Relaxed structures: P63/mmc Os(10-10) on I4/m Ti5Se4(110)

4 cells of Os(10-10) on 2 of Ti5Se4(110), with [2-423] along [001]; the film is strained by +1.6% and −0.5% in the plane and −0.2% along its normal. The learned potential PET-MAD placed the film on the substrate, for up to three pairs of terminations. DFT then relaxed up to 6 Å on each side of the interface, with the rest of the substrate held and the rest of the film rigid, and the same atoms of each slab alone.

The interface (Os40Se16Ti20), relaxed in r2SCAN+rVV10:
76
Lattice="-6.9694 0 0 1.7423 -6.8293 0 0 0 38.4" pbc="T T F"
Se -5.228 -5.372 7.509
Se -1.743 -5.372 7.509
Ti -5.229 -0.408 7.814
Ti -1.744 -0.408 7.814
Se -3.485 -2.242 8.256
Se -0.001 -2.242 8.256
Ti -3.485 -4.584 9.281
Ti 0 -4.584 9.281
Ti -5.226 -6.817 9.786
Ti -1.741 -6.817 9.786
Ti -5.227 -2.189 10.191
Ti -1.743 -2.189 10.191
Se -5.228 -4.556 11.211
Se -1.744 -4.556 11.211
Ti -3.485 -6.383 11.945
Ti 0 -6.383 11.945
Se -3.485 -1.47 11.999
Se 0 -1.47 11.999
Se -3.473 -5.346 14.304
Se 0.008 -5.333 14.31
Ti -3.468 -0.425 14.349
Ti 0.006 -0.425 14.36
Se -5.209 -2.219 15.073
Se -1.725 -2.24 15.076
Ti -5.178 -4.61 16.114
Ti -1.769 -4.612 16.121
Ti 0.069 -6.81 16.54
Ti -3.535 -6.785 16.573
Ti -3.476 -2.214 16.968
Ti 0.042 -2.205 16.981
Se 0.037 -4.581 17.974
Se -3.492 -4.527 18.102
Se -1.716 -1.484 18.673
Ti -1.673 -6.374 18.767
Se -5.19 -1.449 18.774
Ti -5.188 -6.264 19.166
Os -2.196 -5.505 20.932
Os -4.343 -3.857 20.907
Os 0.437 -2.071 20.859
Os -1.752 -0.399 20.907
Os 0.222 -4.659 21.61
Os -4.129 -1.253 21.637
Os -4.568 -6.366 21.677
Os -1.943 -2.977 21.655
Os -1.098 -6.357 23.198
Os -3.283 -4.652 23.242
Os -5.451 -2.948 23.155
Os -0.641 -1.243 23.205
Os -3.066 -2.082 23.94
Os 1.285 -5.51 23.959
Os -0.867 -3.805 23.953
Os -5.214 -0.4 23.98
Os -4.358 -3.798 25.543
Os -2.18 -5.508 25.563
Os 0.432 -2.1 25.56
Os -1.746 -0.391 25.554
Os -4.577 -6.364 26.326
Os 0.215 -4.656 26.326
Os -1.963 -2.949 26.326
Os -4.141 -1.242 26.326
Os -1.089 -6.364 27.926
Os -3.267 -4.657 27.926
Os -5.445 -2.949 27.926
Os -0.654 -1.242 27.926
Os 1.308 -5.512 28.71
Os -0.87 -3.805 28.71
Os -3.048 -2.097 28.71
Os -5.226 -0.39 28.71
Os -2.179 -5.505 30.267
Os -4.357 -3.797 30.267
Os 0.435 -2.09 30.267
Os -1.743 -0.383 30.267
Os -4.572 -6.363 30.922
Os 0.22 -4.656 30.922
Os -1.958 -2.948 30.922
Os -4.136 -1.241 30.922

The strained slab of P63/mmc Os(10-10) alone (Os40), relaxed in r2SCAN+rVV10:
40
Lattice="-6.9694 0 0 1.7423 -6.8293 0 0 0 23.04" pbc="T T F"
Os -2.147 -5.495 6.541
Os -4.325 -3.788 6.541
Os 0.466 -2.081 6.541
Os -1.712 -0.373 6.541
Os -4.545 -6.348 7.199
Os 0.247 -4.64 7.199
Os -1.931 -2.933 7.199
Os -4.109 -1.225 7.199
Os -1.06 -6.348 8.773
Os -3.238 -4.64 8.773
Os -5.416 -2.933 8.773
Os -0.624 -1.226 8.773
Os 1.335 -5.494 9.54
Os -0.842 -3.787 9.54
Os -3.02 -2.08 9.54
Os -5.198 -0.372 9.54
Os -2.149 -5.494 11.14
Os -4.327 -3.787 11.14
Os 0.464 -2.08 11.14
Os -1.714 -0.372 11.14
Os -4.545 -6.348 11.904
Os 0.246 -4.64 11.904
Os -1.932 -2.933 11.904
Os -4.11 -1.226 11.904
Os -1.058 -6.348 13.504
Os -3.236 -4.641 13.504
Os -5.414 -2.934 13.504
Os -0.622 -1.226 13.504
Os 1.339 -5.496 14.288
Os -0.839 -3.789 14.288
Os -3.017 -2.082 14.288
Os -5.195 -0.374 14.288
Os -2.147 -5.489 15.845
Os -4.325 -3.782 15.845
Os 0.466 -2.074 15.845
Os -1.712 -0.367 15.845
Os -4.54 -6.347 16.5
Os 0.251 -4.64 16.5
Os -1.927 -2.933 16.5
Os -4.105 -1.225 16.5
